Relaxed structures from a DFT study of S substituting for Al at the (112)[1-10] symmetric tilt grain boundary in θ-CuAl2

They can include metastable forms and reference structures, such as a clean host or a free molecule. Learned potentials proposed many of the starting structures, and made any amorphous part.

A periodic cell (Al91Cu46S), relaxed in r2SCAN with the first 26 atoms held:
138
Lattice="8.4873 4.8752 0 0 9.7504 0 0 0 24.1337" pbc="T T T"
Cu 2.206 10.492 0.028
Al 5.259 6.214 0.235
Cu 5.397 8.657 0.212
Al 5.373 11.349 0.301
Al 1.018 3.475 0.866
Al 1.043 8.431 1.056
Cu 7.33 7.245 1.544
Cu 3.241 7.186 1.645
Cu 7.439 12.091 1.563
Cu 3.236 2.311 1.651
Al 3.938 4.649 1.85
Al 6.684 4.675 1.794
Al 3.839 9.618 1.832
Al 6.823 9.653 1.849
Cu 1.075 7.252 22.241
Cu 5.279 7.357 22.188
Al 4.603 9.841 22.171
Cu 5.276 12.266 22.185
Cu 1.073 2.346 22.286
Al 7.438 8.477 22.813
Al 7.352 13.242 23.09
Al 3.236 3.047 23.456
Al 3.141 7.976 23.458
Al 8.261 5.855 23.911
Al 8.46 10.733 23.936
Cu 2.489 5.522 24.067
Al 1.083 1.113 2.405
Al 1.131 5.879 2.392
Al 5.325 7.281 3.091
Al 5.341 12.114 3.078
Cu 7.455 6.021 3.742
Al 2.419 3.522 3.817
Cu 3.233 5.993 3.812
Al 2.439 8.393 3.825
Al 8.249 8.409 3.776
Cu 3.213 10.881 3.831
Cu 7.484 10.913 3.793
Al 8.252 13.309 3.768
Al 5.35 4.719 4.455
Al 5.339 9.598 4.462
Al 1.088 1.193 5.221
Al 1.11 6.062 5.209
Cu 7.468 4.802 5.842
Al 6.705 7.237 5.845
Al 3.984 2.347 5.895
Cu 3.225 4.788 5.891
Al 3.99 7.232 5.9
Cu 3.218 9.663 5.899
Cu 7.463 9.687 5.85
Al 6.694 12.128 5.865
Al 1.097 3.538 6.519
Al 1.101 8.412 6.514
Al 5.354 4.858 7.272
Al 5.33 9.727 7.282
Al 8.247 6.061 7.931
Cu 7.475 8.46 7.903
Al 8.277 10.951 7.915
Cu 3.211 3.585 7.963
Al 2.453 6.03 7.981
Cu 3.196 8.455 7.998
Al 2.427 10.924 7.984
Cu 7.491 13.348 7.953
Al 5.342 7.2 8.599
Al 5.336 12.089 8.587
Al 1.075 3.7 9.322
Al 1.086 8.368 9.332
Al 6.606 4.866 9.831
Al 6.703 9.81 9.77
Al 3.981 9.721 9.979
Cu 3.215 2.384 10.11
Al 3.843 4.812 10.063
Cu 3.241 7.233 10.123
Cu 7.432 7.298 10.079
Cu 7.42 12.137 10.147
Al 1.081 6.012 10.81
Al 1.167 1.723 11.232
Al 5.284 11.735 11.342
Al 5.435 6.643 11.399
S 0.722 9.291 11.51
Al 8.243 8.742 11.89
Cu 5.785 9.207 11.896
Cu 6.889 3.996 12.196
Cu 3.163 6.018 12.332
Al 3.275 8.463 12.286
Al 3.146 3.365 12.391
Al 7.451 11.186 12.862
Al 7.416 6.236 13.408
Cu 1.049 2.598 13.63
Cu 1.134 7.473 13.576
Al 4.895 5.041 13.745
Al 1.469 5.054 13.746
Cu 5.276 7.521 13.703
Cu 5.264 12.373 13.696
Al 4.58 10.045 13.909
Al 1.9 10.045 13.951
Al 7.344 8.867 14.51
Al 7.408 13.487 14.597
Al 3.165 7.37 15.089
Al 3.152 2.559 15.178
Cu 1.022 3.779 15.83
Cu 1.054 8.624 15.797
Al 0.243 1.362 15.883
Cu 5.244 3.803 15.882
Al 0.258 6.245 15.86
Al 6.028 6.274 15.912
Cu 5.246 8.675 15.883
Al 6.064 11.152 15.9
Al 3.138 5.095 16.523
Al 3.138 9.937 16.542
Al 7.382 8.579 17.297
Al 7.384 13.439 17.325
Al 1.784 2.511 17.937
Cu 1.024 4.947 17.931
Al 1.776 7.382 17.929
Cu 1.012 9.814 17.917
Cu 5.259 4.97 17.975
Al 4.476 7.413 17.967
Cu 5.256 9.857 17.974
Al 4.488 12.291 17.962
Al 7.386 6.229 18.594
Al 7.39 11.092 18.601
Al 3.139 4.872 19.369
Al 3.127 9.742 19.364
Cu 1.009 1.255 20.017
Al 0.202 3.634 19.98
Cu 1.008 6.131 20.019
Al 0.22 8.513 20.004
Al 6.038 3.7 20.057
Cu 5.257 6.171 20.051
Al 6.026 8.583 20.061
Cu 5.256 11.03 20.067
Al 3.129 2.517 20.695
Al 3.13 7.404 20.689
Al 7.385 5.943 21.377
Al 7.395 10.928 21.399
Al 1.721 4.75 21.911
Al 1.76 9.662 21.923
Al 4.542 4.932 22.076

A periodic cell (Al91Cu46S), relaxed in r2SCAN with the first 26 atoms held:
138
Lattice="8.4873 4.8752 0 0 9.7504 0 0 0 24.1337" pbc="T T T"
Cu 2.206 10.492 0.028
Al 5.259 6.214 0.235
Cu 5.397 8.657 0.212
Al 5.373 11.349 0.301
Al 1.018 3.475 0.866
Al 1.043 8.431 1.056
Cu 7.33 7.245 1.544
Cu 3.241 7.186 1.645
Cu 7.439 12.091 1.563
Cu 3.236 2.311 1.651
Al 3.938 4.649 1.85
Al 6.684 4.675 1.794
Al 3.839 9.618 1.832
Al 6.823 9.653 1.849
Cu 1.075 7.252 22.241
Cu 5.279 7.357 22.188
Al 4.603 9.841 22.171
Cu 5.276 12.266 22.185
Cu 1.073 2.346 22.286
Al 7.438 8.477 22.813
Al 7.352 13.242 23.09
Al 3.236 3.047 23.456
Al 3.141 7.976 23.458
Al 8.261 5.855 23.911
Al 8.46 10.733 23.936
Cu 2.489 5.522 24.067
Al 1.091 1.112 2.401
Al 1.131 5.879 2.392
Al 5.328 7.276 3.087
Al 5.346 12.112 3.071
Cu 7.46 6.025 3.726
Al 2.422 3.519 3.824
Cu 3.225 5.986 3.814
Al 2.445 8.388 3.816
Al 8.255 8.411 3.774
Cu 3.226 10.882 3.824
Cu 7.498 10.915 3.796
Al 8.26 13.309 3.753
Al 5.343 4.719 4.439
Al 5.369 9.6 4.451
Al 1.102 1.193 5.198
Al 1.12 6.074 5.228
Cu 7.464 4.798 5.802
Al 6.705 7.25 5.833
Al 4.016 2.358 5.884
Cu 3.222 4.775 5.914
Al 4.003 7.217 5.883
Cu 3.27 9.645 5.862
Cu 7.481 9.681 5.861
Al 6.704 12.132 5.857
Al 1.109 3.516 6.539
Al 1.117 8.458 6.522
Al 5.343 4.858 7.251
Al 5.38 9.745 7.308
Al 8.28 6.072 7.821
Cu 7.504 8.469 7.949
Al 2.524 10.907 7.883
Al 8.281 10.985 7.901
Cu 7.496 13.361 7.928
Cu 3.201 3.575 8.038
Al 2.474 6.05 7.986
Cu 3.24 8.455 7.97
Al 5.383 7.206 8.594
Al 5.342 12.097 8.631
Al 1.114 8.548 9.289
Al 1.071 3.98 9.351
Al 6.54 4.915 9.74
Al 6.843 9.872 9.896
Al 4.11 9.646 9.956
Cu 3.223 7.265 10.128
Cu 7.553 7.252 10.103
Cu 3.09 2.278 10.155
Al 3.803 4.765 10.174
Cu 7.393 12.326 10.241
S 1.037 0.832 10.525
Al 1.034 6.288 11.014
Al 5.404 6.754 11.365
Al 5.199 11.646 11.398
Al 8.486 8.725 11.893
Al 0.066 8.935 11.903
Cu 5.929 9.208 12.04
Cu 6.123 4.282 12.062
Cu 3.159 6.041 12.339
Al 3.208 8.485 12.286
Al 3.066 3.306 12.425
Al 7.409 11.162 12.975
Al 7.378 6.276 13.281
Cu 1.092 7.482 13.582
Cu 0.993 2.614 13.735
Cu 5.184 7.492 13.718
Cu 5.236 12.377 13.738
Al 1.587 5.054 13.88
Al 1.77 10.024 13.905
Al 4.581 5.044 13.985
Al 4.496 10.042 13.955
Al 7.313 8.818 14.495
Al 7.36 13.54 14.499
Al 3.117 7.372 15.14
Al 3.113 2.551 15.174
Cu 1.007 8.623 15.829
Al 0.215 1.352 15.889
Cu 0.981 3.773 15.896
Cu 5.244 3.763 15.94
Al 0.219 6.247 15.874
Al 6.026 6.269 15.914
Cu 5.222 8.66 15.903
Al 6.039 11.13 15.919
Al 3.111 9.935 16.539
Al 3.12 5.074 16.56
Al 7.347 8.575 17.312
Al 7.377 13.426 17.313
Al 1.759 7.38 17.942
Cu 1.001 9.812 17.932
Al 1.774 2.504 17.96
Cu 1 4.941 17.958
Cu 5.249 4.969 17.989
Al 4.462 7.405 17.985
Cu 5.234 9.846 17.99
Al 4.471 12.279 17.992
Al 7.377 6.217 18.601
Al 7.369 11.088 18.616
Al 3.13 4.871 19.387
Al 3.119 9.739 19.37
Cu 0.998 1.25 20.027
Al 0.193 3.628 20.007
Cu 0.998 6.13 20.025
Al 0.212 8.513 20.012
Al 6.037 3.694 20.061
Cu 5.256 6.164 20.063
Al 6.021 8.578 20.066
Cu 5.251 11.024 20.079
Al 3.124 2.514 20.697
Al 3.128 7.401 20.693
Al 7.379 5.934 21.388
Al 7.389 10.931 21.409
Al 1.72 4.752 21.919
Al 1.763 9.659 21.924
Al 4.538 4.931 22.083

A slab (Al91Cu46S), relaxed in r2SCAN with the first 26 atoms held:
138
Lattice="8.4873 4.8752 0 0 9.7504 0 0 0 36.73" pbc="T T F"
Al 4.653 9.861 16.33
Cu 5.326 12.283 16.344
Cu 1.134 2.365 16.442
Cu 1.128 7.278 16.404
Cu 5.34 7.372 16.353
Al 7.498 8.501 16.944
Al 7.402 13.268 17.236
Al 3.289 3.054 17.622
Al 3.202 7.982 17.62
Al 0.022 5.878 18.091
Al 8.321 5.877 18.073
Cu 2.542 5.522 18.235
Cu 2.274 10.495 18.33
Al 5.314 6.227 18.544
Cu 5.461 8.673 18.502
Al 5.428 11.358 18.605
Al 1.071 3.484 19.176
Al 1.094 8.432 19.334
Cu 7.394 7.242 19.864
Cu 7.496 12.094 19.878
Cu 3.29 2.313 19.969
Cu 3.291 7.186 19.957
Al 6.75 4.679 20.083
Al 3.899 9.619 20.14
Al 6.899 9.654 20.135
Al 3.986 4.658 20.159
Al 3.207 8.311 6.543
Al 3.201 3.478 6.974
Cu 3.199 6.039 7.183
Al 7.558 6.227 7.54
Al 7.324 11.098 7.538
Al 1.128 4.959 7.656
Al 5.261 4.965 7.689
Cu 1.135 7.432 7.793
Cu 5.271 7.44 7.805
Cu 1.139 2.536 7.918
Cu 5.265 12.291 7.929
Al 1.752 9.943 7.955
Al 4.642 9.947 7.976
Al 7.392 8.644 8.603
Al 7.492 13.516 8.595
Al 3.205 7.392 9.35
Al 3.205 2.397 9.468
Cu 1.095 3.786 10.003
Cu 5.313 3.793 10.023
Al 0.334 6.219 10.022
Al 6.067 6.235 10.044
Cu 1.069 8.613 10.009
Cu 5.327 8.624 10.04
Al 0.317 1.345 10.061
Al 6.084 11.107 10.08
Al 3.202 5.053 10.68
Al 3.196 9.831 10.71
Al 7.442 8.577 11.435
Al 7.438 13.451 11.435
Al 1.839 2.512 12.096
Cu 1.077 4.945 12.101
Cu 5.318 4.96 12.13
Al 1.843 7.388 12.087
Al 4.543 7.404 12.112
Cu 1.065 9.82 12.105
Cu 5.324 9.84 12.146
Al 4.558 12.283 12.119
Al 7.44 6.227 12.746
Al 7.442 11.098 12.753
Al 3.198 4.879 13.524
Al 3.193 9.729 13.518
Al 0.258 3.644 14.149
Cu 1.066 1.267 14.181
Al 6.097 3.705 14.209
Cu 1.062 6.144 14.174
Cu 5.324 6.172 14.211
Al 0.271 8.525 14.164
Al 6.088 8.586 14.227
Cu 5.316 11.036 14.23
Al 3.188 2.524 14.853
Al 3.193 7.406 14.863
Al 7.441 5.95 15.543
Al 7.453 10.954 15.559
Al 1.779 4.773 16.072
Al 1.816 9.68 16.084
Al 4.602 4.946 16.24
Al 1.139 1.106 20.701
Al 1.176 5.89 20.696
Al 5.376 7.299 21.396
Al 5.407 12.121 21.384
Cu 7.508 6.049 22.036
Al 2.458 3.543 22.127
Cu 3.271 6.018 22.13
Al 2.485 8.415 22.129
Al 8.292 8.43 22.115
Cu 3.269 10.905 22.139
Cu 7.546 10.918 22.12
Al 8.308 13.328 22.062
Al 5.396 4.739 22.71
Al 5.413 9.609 22.788
Al 1.142 1.248 23.53
Al 1.147 6.097 23.551
Cu 7.534 4.855 24.114
Al 6.741 12.143 24.149
Al 4.026 2.396 24.217
Cu 3.227 4.812 24.205
Al 4.054 7.268 24.209
Al 6.783 7.277 24.212
Cu 3.283 9.701 24.189
Cu 7.528 9.693 24.224
Al 1.178 8.474 24.847
Al 1.128 3.56 24.94
Al 5.359 4.927 25.431
Al 5.394 9.772 25.611
Al 8.39 6.101 26.231
Cu 7.554 13.35 26.152
Cu 3.263 3.622 26.325
Al 2.495 6.111 26.271
Cu 3.282 8.495 26.286
Al 2.595 10.958 26.302
Al 8.238 10.98 26.299
Cu 7.491 8.522 26.392
Al 5.407 12.118 26.923
Al 5.365 7.31 27.004
Al 1.106 8.604 27.69
Al 1.167 3.571 27.793
Al 6.438 4.945 27.759
Al 3.585 4.832 28.492
Cu 7.46 7.121 28.461
Cu 3.348 7.266 28.527
Al 3.501 9.691 28.494
Cu 7.446 12.281 28.466
Cu 3.373 2.383 28.57
Al 1.185 6.158 28.731
Al 7.445 9.68 28.753
Al 1.173 1.212 29.001
Cu 5.353 8.483 29.484
Cu 5.443 3.735 29.59
Al 5.392 11.143 29.732
Al 5.413 6.168 29.912
Al 7.708 4.665 30.05
S 6.596 9.698 30.965

A slab (Al91Cu46S), relaxed in r2SCAN with the first 26 atoms held:
138
Lattice="8.4873 4.8752 0 0 9.7504 0 0 0 36.73" pbc="T T F"
Al 4.653 9.861 16.33
Cu 5.326 12.283 16.344
Cu 1.134 2.365 16.442
Cu 1.128 7.278 16.404
Cu 5.34 7.372 16.353
Al 7.498 8.501 16.944
Al 7.402 13.268 17.236
Al 3.289 3.054 17.622
Al 3.202 7.982 17.62
Al 0.022 5.878 18.091
Al 8.321 5.877 18.073
Cu 2.542 5.522 18.235
Cu 2.274 10.495 18.33
Al 5.314 6.227 18.544
Cu 5.461 8.673 18.502
Al 5.428 11.358 18.605
Al 1.071 3.484 19.176
Al 1.094 8.432 19.334
Cu 7.394 7.242 19.864
Cu 7.496 12.094 19.878
Cu 3.29 2.313 19.969
Cu 3.291 7.186 19.957
Al 6.75 4.679 20.083
Al 3.899 9.619 20.14
Al 6.899 9.654 20.135
Al 3.986 4.658 20.159
Al 3.204 8.312 6.542
Al 3.199 3.477 6.973
Cu 3.196 6.039 7.173
Al 7.553 6.228 7.542
Al 7.321 11.099 7.538
Al 1.127 4.96 7.659
Al 5.255 4.967 7.694
Cu 1.132 7.433 7.79
Cu 5.269 7.441 7.803
Cu 1.135 2.536 7.918
Cu 5.262 12.292 7.931
Al 1.749 9.943 7.953
Al 4.641 9.946 7.976
Al 7.389 8.646 8.602
Al 7.49 13.517 8.594
Al 3.203 7.388 9.347
Al 3.202 2.399 9.469
Cu 1.092 3.788 10.003
Cu 5.311 3.793 10.026
Al 0.332 6.22 10.022
Al 6.062 6.235 10.046
Cu 1.069 8.613 10.007
Cu 5.324 8.623 10.04
Al 0.315 1.345 10.061
Al 6.084 11.107 10.081
Al 3.2 5.054 10.682
Al 3.195 9.83 10.707
Al 7.44 8.577 11.436
Al 7.439 13.452 11.433
Al 1.838 2.513 12.094
Cu 1.073 4.946 12.101
Cu 5.317 4.96 12.133
Al 1.841 7.387 12.087
Al 4.541 7.402 12.114
Cu 1.065 9.82 12.103
Cu 5.321 9.84 12.146
Al 4.558 12.283 12.12
Al 7.44 6.226 12.746
Al 7.44 11.1 12.752
Al 3.194 4.882 13.522
Al 3.191 9.725 13.518
Al 0.256 3.644 14.149
Cu 1.069 1.268 14.179
Al 6.1 3.704 14.212
Cu 1.058 6.144 14.175
Cu 5.323 6.17 14.214
Al 0.271 8.526 14.163
Al 6.086 8.586 14.226
Cu 5.314 11.036 14.229
Al 3.188 2.526 14.853
Al 3.191 7.403 14.862
Al 7.444 5.957 15.539
Al 7.451 10.952 15.56
Al 1.782 4.773 16.069
Al 1.816 9.681 16.084
Al 4.603 4.947 16.246
Al 1.13 1.102 20.709
Al 1.185 5.893 20.688
Al 5.378 7.278 21.393
Al 5.405 12.144 21.384
Al 2.464 3.548 22.131
Cu 3.274 6.012 22.137
Cu 7.498 6.026 22.076
Al 2.469 8.413 22.114
Al 8.301 8.424 22.078
Cu 3.269 10.913 22.134
Cu 7.551 10.942 22.084
Al 8.291 13.338 22.099
Al 5.401 9.61 22.709
Al 5.401 4.736 22.803
Al 1.124 1.23 23.531
Al 1.156 6.117 23.55
Cu 7.532 9.716 24.128
Al 4.007 2.392 24.227
Cu 3.274 4.817 24.223
Cu 7.507 4.849 24.229
Al 4.016 7.267 24.213
Al 6.757 7.263 24.16
Cu 3.22 9.694 24.168
Al 6.764 12.156 24.179
Al 1.159 3.562 24.861
Al 1.094 8.468 24.899
Al 5.345 9.783 25.421
Al 5.378 4.907 25.656
Cu 7.549 8.456 26.17
Al 8.343 10.986 26.226
Cu 3.235 3.631 26.335
Al 2.533 6.086 26.311
Cu 3.21 8.52 26.264
Al 2.404 10.982 26.264
Cu 7.443 13.371 26.333
Al 8.17 6.035 26.537
Al 5.357 7.344 26.819
Al 5.319 12.093 26.873
Al 1.044 3.64 27.729
Al 1.106 8.528 27.69
Al 6.448 9.823 27.774
Al 3.548 9.699 28.444
Cu 3.314 2.372 28.483
Cu 3.294 7.265 28.476
Cu 7.41 7.439 28.526
Cu 7.378 12.066 28.458
Al 3.274 4.796 28.654
Al 1.045 6.13 28.947
Al 1.209 1.364 29.149
Cu 5.371 3.694 29.155
Al 7.568 4.662 29.333
Al 5.398 6.18 29.287
Cu 5.386 8.591 29.573
Al 5.342 11.122 29.835
Al 7.621 9.577 30.128
S 0.437 0.414 30.995

A slab (Al91Cu46S), relaxed in r2SCAN with the first 26 atoms held:
138
Lattice="8.4873 4.8752 0 0 9.7504 0 0 0 36.73" pbc="T T F"
Al 4.653 9.861 16.33
Cu 5.326 12.283 16.344
Cu 1.134 2.365 16.442
Cu 1.128 7.278 16.404
Cu 5.34 7.372 16.353
Al 7.498 8.501 16.944
Al 7.402 13.268 17.236
Al 3.289 3.054 17.622
Al 3.202 7.982 17.62
Al 0.022 5.878 18.091
Al 8.321 5.877 18.073
Cu 2.542 5.522 18.235
Cu 2.274 10.495 18.33
Al 5.314 6.227 18.544
Cu 5.461 8.673 18.502
Al 5.428 11.358 18.605
Al 1.071 3.484 19.176
Al 1.094 8.432 19.334
Cu 7.394 7.242 19.864
Cu 7.496 12.094 19.878
Cu 3.29 2.313 19.969
Cu 3.291 7.186 19.957
Al 6.75 4.679 20.083
Al 3.899 9.619 20.14
Al 6.899 9.654 20.135
Al 3.986 4.658 20.159
S 3.208 8.925 6.523
Al 3.201 3.088 6.734
Cu 3.201 6.643 7.135
Al 7.507 6.195 7.551
Al 7.367 11.066 7.552
Al 1.447 4.982 7.734
Al 4.942 4.988 7.758
Cu 1.139 2.535 7.873
Al 1.609 9.902 7.906
Al 4.768 9.914 7.94
Cu 5.261 12.296 7.886
Cu 1.014 7.355 7.964
Cu 5.38 7.363 7.983
Al 7.447 8.659 8.566
Al 7.436 13.534 8.561
Al 3.204 2.42 9.419
Al 3.201 7.291 9.543
Cu 1.107 3.774 9.993
Cu 5.298 3.781 10.014
Cu 1.09 8.631 10.003
Cu 5.305 8.642 10.032
Al 0.329 1.364 10.081
Al 0.303 6.187 10.081
Al 6.096 6.201 10.102
Al 6.072 11.127 10.105
Al 3.195 9.863 10.697
Al 3.199 4.95 10.791
Al 7.438 8.575 11.406
Al 7.443 13.449 11.411
Al 1.85 2.503 12.1
Cu 1.058 4.919 12.126
Al 1.828 7.379 12.111
Al 4.559 7.393 12.134
Cu 1.068 9.808 12.108
Cu 5.319 9.826 12.149
Al 4.547 12.274 12.125
Cu 5.335 4.936 12.154
Al 7.442 6.223 12.741
Al 7.439 11.094 12.75
Al 3.191 9.749 13.518
Al 3.197 4.856 13.556
Cu 1.059 1.26 14.179
Al 0.255 3.636 14.165
Al 6.1 3.697 14.224
Cu 1.058 6.141 14.18
Cu 5.326 6.168 14.217
Al 0.269 8.526 14.174
Al 6.088 8.586 14.236
Cu 5.321 11.03 14.229
Al 3.193 7.41 14.848
Al 3.188 2.512 14.861
Al 7.441 5.95 15.544
Al 7.451 10.953 15.56
Al 1.779 4.772 16.077
Al 1.823 9.682 16.086
Al 4.599 4.946 16.248
Al 1.144 1.106 20.708
Al 1.185 5.891 20.692
Al 5.377 7.291 21.396
Al 5.402 12.127 21.387
Cu 7.509 6.041 22.041
Al 2.462 3.541 22.136
Cu 3.275 6.017 22.135
Al 2.487 8.418 22.136
Al 8.301 8.427 22.089
Cu 7.551 10.932 22.089
Al 8.31 13.33 22.069
Cu 3.271 10.903 22.158
Al 5.395 4.735 22.74
Al 5.397 9.61 22.741
Al 1.135 1.233 23.54
Al 1.153 6.109 23.55
Cu 7.524 4.838 24.133
Al 6.741 7.265 24.149
Al 6.74 12.144 24.149
Cu 3.243 4.814 24.215
Cu 3.243 9.691 24.221
Cu 7.525 9.71 24.151
Al 4.002 2.396 24.256
Al 4.002 7.269 24.251
Al 1.144 3.571 24.907
Al 1.145 8.452 24.907
Al 5.358 4.922 25.486
Al 5.358 9.797 25.487
Al 8.348 6.107 26.236
Cu 7.5 8.463 26.219
Al 8.344 10.985 26.243
Cu 7.502 13.343 26.21
Al 2.526 6.096 26.349
Cu 3.226 3.64 26.359
Cu 3.231 8.516 26.36
Al 2.531 10.97 26.356
Al 5.306 7.294 26.991
Al 5.305 12.175 26.991
Al 1.039 3.645 27.781
Al 6.476 5.006 27.847
Al 1.039 8.521 27.778
Al 6.464 9.879 27.849
Cu 7.354 7.358 28.539
Cu 7.354 12.229 28.535
Cu 3.256 2.39 28.596
Al 3.433 4.83 28.608
Cu 3.255 7.266 28.592
Al 3.428 9.704 28.618
Al 1.003 1.221 28.956
Al 1.005 6.096 28.953
Cu 5.362 3.726 29.604
Cu 5.36 8.602 29.612
Al 5.337 6.23 29.931
Al 5.335 11.106 29.939
Al 7.639 4.582 30.188
Al 7.634 9.471 30.19

A slab (Al91Cu46S), relaxed in r2SCAN with the first 26 atoms held:
138
Lattice="8.4873 4.8752 0 0 9.7504 0 0 0 36.73" pbc="T T F"
Al 4.653 9.861 16.33
Cu 5.326 12.283 16.344
Cu 1.134 2.365 16.442
Cu 1.128 7.278 16.404
Cu 5.34 7.372 16.353
Al 7.498 8.501 16.944
Al 7.402 13.268 17.236
Al 3.289 3.054 17.622
Al 3.202 7.982 17.62
Al 0.022 5.878 18.091
Al 8.321 5.877 18.073
Cu 2.542 5.522 18.235
Cu 2.274 10.495 18.33
Al 5.314 6.227 18.544
Cu 5.461 8.673 18.502
Al 5.428 11.358 18.605
Al 1.071 3.484 19.176
Al 1.094 8.432 19.334
Cu 7.394 7.242 19.864
Cu 7.496 12.094 19.878
Cu 3.29 2.313 19.969
Cu 3.291 7.186 19.957
Al 6.75 4.679 20.083
Al 3.899 9.619 20.14
Al 6.899 9.654 20.135
Al 3.986 4.658 20.159
Al 3.207 8.313 6.547
Al 3.201 3.48 6.973
Cu 3.2 6.042 7.184
Al 7.556 6.229 7.541
Al 7.324 11.101 7.541
Al 1.129 4.961 7.659
Al 5.26 4.967 7.692
Cu 1.134 7.435 7.792
Cu 5.271 7.443 7.807
Cu 1.138 2.538 7.916
Cu 5.265 12.294 7.93
Al 1.75 9.945 7.953
Al 4.643 9.949 7.978
Al 7.391 8.646 8.604
Al 7.492 13.519 8.595
Al 3.205 7.395 9.352
Al 3.205 2.401 9.467
Cu 1.094 3.789 10.002
Cu 5.314 3.795 10.025
Al 0.332 6.221 10.022
Al 6.067 6.237 10.046
Cu 1.07 8.616 10.007
Cu 5.327 8.626 10.043
Al 0.317 1.347 10.061
Al 6.084 11.109 10.081
Al 3.203 5.054 10.679
Al 3.197 9.835 10.709
Al 7.443 8.578 11.437
Al 7.44 13.453 11.435
Al 1.84 2.514 12.093
Cu 1.077 4.946 12.099
Cu 5.319 4.961 12.132
Al 1.843 7.388 12.084
Al 4.545 7.404 12.114
Cu 1.068 9.821 12.104
Cu 5.324 9.841 12.148
Al 4.559 12.284 12.12
Al 7.442 6.226 12.747
Al 7.442 11.099 12.753
Al 3.197 4.88 13.524
Al 3.193 9.726 13.52
Al 0.259 3.645 14.147
Cu 1.069 1.269 14.18
Al 6.101 3.705 14.211
Cu 1.062 6.144 14.173
Cu 5.326 6.171 14.214
Al 0.272 8.526 14.16
Al 6.088 8.586 14.227
Cu 5.316 11.037 14.231
Al 3.189 2.525 14.856
Al 3.193 7.403 14.862
Al 7.445 5.949 15.542
Al 7.454 10.952 15.558
Al 1.78 4.773 16.069
Al 1.818 9.68 16.082
Al 4.601 4.946 16.242
Al 1.136 1.103 20.712
Al 1.179 5.895 20.692
Al 5.374 7.294 21.389
Al 5.405 12.13 21.378
Al 2.464 3.541 22.125
Cu 3.276 6.018 22.118
Cu 7.497 6.038 22.059
Al 2.49 8.418 22.121
Al 8.297 8.427 22.095
Cu 3.277 10.902 22.142
Cu 7.544 10.931 22.107
Al 8.307 13.334 22.069
Al 5.396 4.728 22.767
Al 5.407 9.604 22.772
Al 1.14 1.231 23.526
Al 1.161 6.087 23.542
Al 4.029 2.392 24.223
Cu 3.271 4.802 24.187
Cu 7.523 4.839 24.159
Al 4.045 7.259 24.2
Al 6.771 7.271 24.2
Cu 3.277 9.704 24.201
Cu 7.528 9.691 24.173
Al 6.756 12.146 24.185
Al 1.157 8.456 24.788
Al 1.155 3.554 24.859
Al 5.394 4.885 25.589
Al 5.42 9.767 25.601
Al 2.526 6.065 26.244
Al 8.273 10.948 26.234
Cu 3.251 3.626 26.315
Al 8.293 6.066 26.279
Cu 3.304 8.501 26.281
Cu 7.551 8.508 26.303
Al 2.508 10.928 26.31
Cu 7.513 13.383 26.257
Al 5.406 7.259 26.839
Al 5.41 12.154 26.845
Al 1.158 8.204 27.474
Al 1.153 3.592 27.755
Cu 3.336 2.317 28.465
Cu 3.304 7.199 28.473
Cu 7.459 7.199 28.455
Cu 7.504 12.085 28.483
Al 7.442 4.741 28.583
Al 3.384 4.764 28.566
Al 3.317 9.604 28.641
Al 7.413 9.646 28.555
Al 1.143 1.277 29.043
Cu 5.393 8.523 29.226
Cu 5.399 3.645 29.252
Al 1.158 6.01 29.37
Al 5.402 6.144 29.434
Al 5.392 11.013 29.415
Al 1.099 8.612 30.084
S 1.148 6.901 31.452
